Relaxed structures from a DFT study of these cases:
- As in place of one Mo atom in the top plane of the Mo(110) surface
- As in place of one Mo atom 2.1 Å below the Mo(110) surface
- As in place of one Mo atom 4.4 Å below the Mo(110) surface

They can include metastable forms, forms that only their symmetry keeps from distorting, and reference structures, such as a clean host or a free molecule. Many lattices were held, and may come from another functional. Learned potentials proposed many of the starting structures, and made any amorphous part.

A slab (1 As and 47 Mo atoms), relaxed in rev-vdW-DF2 with the first 16 atoms held:
48
Lattice="7.7127 0 0 -2.5709 7.2716 0 0 0 24.6" pbc="T T F"
Mo 0 0 5.5
Mo 2.571 0.909 5.5
Mo 5.142 1.818 5.5
Mo 0 2.727 5.5
Mo 2.571 3.636 5.5
Mo 5.142 4.545 5.5
Mo 0 5.454 5.5
Mo 2.571 6.363 5.5
Mo 3.856 0 7.727
Mo 6.427 0.909 7.727
Mo 1.286 1.818 7.727
Mo 3.856 2.727 7.727
Mo -1.286 3.636 7.727
Mo 1.286 4.545 7.727
Mo 3.856 5.454 7.727
Mo -1.286 6.363 7.727
Mo 2.569 0.911 9.948
Mo 0.003 2.725 9.948
Mo 5.142 1.818 9.967
Mo 2.572 3.637 9.959
Mo 5.141 4.545 9.955
Mo 0 5.454 9.967
Mo 2.572 6.362 9.955
Mo -2.571 7.271 9.959
Mo 6.428 0.913 12.181
Mo 1.286 1.818 12.195
Mo 3.857 2.723 12.181
Mo 6.423 3.639 12.189
Mo 1.282 4.543 12.181
Mo 3.857 5.454 12.186
Mo -1.281 6.364 12.181
Mo 1.291 7.268 12.189
Mo 2.579 0.903 14.424
Mo 5.142 1.818 14.434
Mo -0.007 2.732 14.424
Mo 2.578 3.645 14.423
Mo 5.147 4.541 14.413
Mo 0 5.454 14.434
Mo 2.566 6.366 14.413
Mo 5.136 7.263 14.423
Mo 6.466 0.932 16.528
Mo 3.819 2.703 16.528
Mo 1.276 4.501 16.528
Mo -1.276 6.406 16.528
Mo 3.846 0.008 16.572
Mo 1.286 1.818 16.562
Mo -1.274 3.628 16.572
As 3.857 5.453 16.762

A slab (1 As and 47 Mo atoms), relaxed in rev-vdW-DF2 with the first 16 atoms held:
48
Lattice="7.7127 0 0 -2.5709 7.2716 0 0 0 24.6" pbc="T T F"
Mo 0 0 5.5
Mo 2.571 0.909 5.5
Mo 5.142 1.818 5.5
Mo 0 2.727 5.5
Mo 2.571 3.636 5.5
Mo 5.142 4.545 5.5
Mo 0 5.454 5.5
Mo 2.571 6.363 5.5
Mo 3.856 0 7.727
Mo 6.427 0.909 7.727
Mo 1.286 1.818 7.727
Mo 3.856 2.727 7.727
Mo -1.286 3.636 7.727
Mo 1.286 4.545 7.727
Mo 3.856 5.454 7.727
Mo -1.286 6.363 7.727
Mo 7.71 -0.001 9.954
Mo 2.571 0.909 9.954
Mo 5.145 1.819 9.954
Mo 0.003 2.725 9.957
Mo 2.57 3.639 9.954
Mo 5.142 4.545 9.975
Mo 0 5.451 9.954
Mo 2.568 6.365 9.957
Mo 6.427 0.909 12.185
Mo 1.277 1.824 12.166
Mo 3.861 2.734 12.189
Mo 6.425 3.637 12.169
Mo 1.285 4.545 12.185
Mo 3.858 5.452 12.169
Mo -1.291 6.356 12.189
Mo 1.294 7.266 12.166
As 2.571 0.909 14.386
Mo 5.164 1.841 14.421
Mo -0.013 2.736 14.419
Mo 2.585 3.664 14.421
Mo 5.142 4.545 14.423
Mo -0.014 5.425 14.421
Mo 2.584 6.354 14.419
Mo 5.119 7.249 14.421
Mo 6.427 0.909 16.544
Mo 1.239 1.85 16.513
Mo 3.882 2.764 16.507
Mo 1.285 4.546 16.544
Mo -1.312 6.325 16.508
Mo 1.331 7.239 16.513
Mo 6.405 3.651 16.618
Mo 3.877 5.439 16.619

A slab (1 As and 47 Mo atoms), relaxed in rev-vdW-DF2 with the first 16 atoms held:
48
Lattice="7.7127 0 0 -2.5709 7.2716 0 0 0 24.6" pbc="T T F"
Mo 0 0 5.5
Mo 2.571 0.909 5.5
Mo 5.142 1.818 5.5
Mo 0 2.727 5.5
Mo 2.571 3.636 5.5
Mo 5.142 4.545 5.5
Mo 0 5.454 5.5
Mo 2.571 6.363 5.5
Mo 3.856 0 7.727
Mo 6.427 0.909 7.727
Mo 1.286 1.818 7.727
Mo 3.856 2.727 7.727
Mo -1.286 3.636 7.727
Mo 1.286 4.545 7.727
Mo 3.856 5.454 7.727
Mo -1.286 6.363 7.727
Mo 2.554 0.921 9.934
Mo -0.002 2.729 9.948
Mo 5.144 4.543 9.948
Mo 2.588 6.351 9.934
Mo 0 0 9.965
Mo 5.142 1.818 9.957
Mo 2.571 3.636 9.965
Mo 0 5.453 9.957
As 3.857 0 12.113
Mo 6.435 0.921 12.178
Mo 1.271 1.828 12.188
Mo 3.866 2.738 12.178
Mo -1.285 3.636 12.181
Mo 1.277 4.534 12.178
Mo 3.871 5.443 12.188
Mo -1.292 6.351 12.177
Mo 0 0 14.419
Mo 2.563 0.915 14.426
Mo 5.142 1.817 14.423
Mo -0.003 2.73 14.421
Mo 2.571 3.636 14.418
Mo 5.145 4.543 14.421
Mo 0.001 5.454 14.423
Mo 2.58 6.357 14.426
Mo 6.421 0.894 16.55
Mo 1.297 1.81 16.537
Mo 3.842 2.718 16.55
Mo -1.286 3.637 16.501
Mo 1.297 4.556 16.55
Mo 3.843 5.464 16.537
Mo 3.855 0.001 16.558
Mo -1.281 6.379 16.55
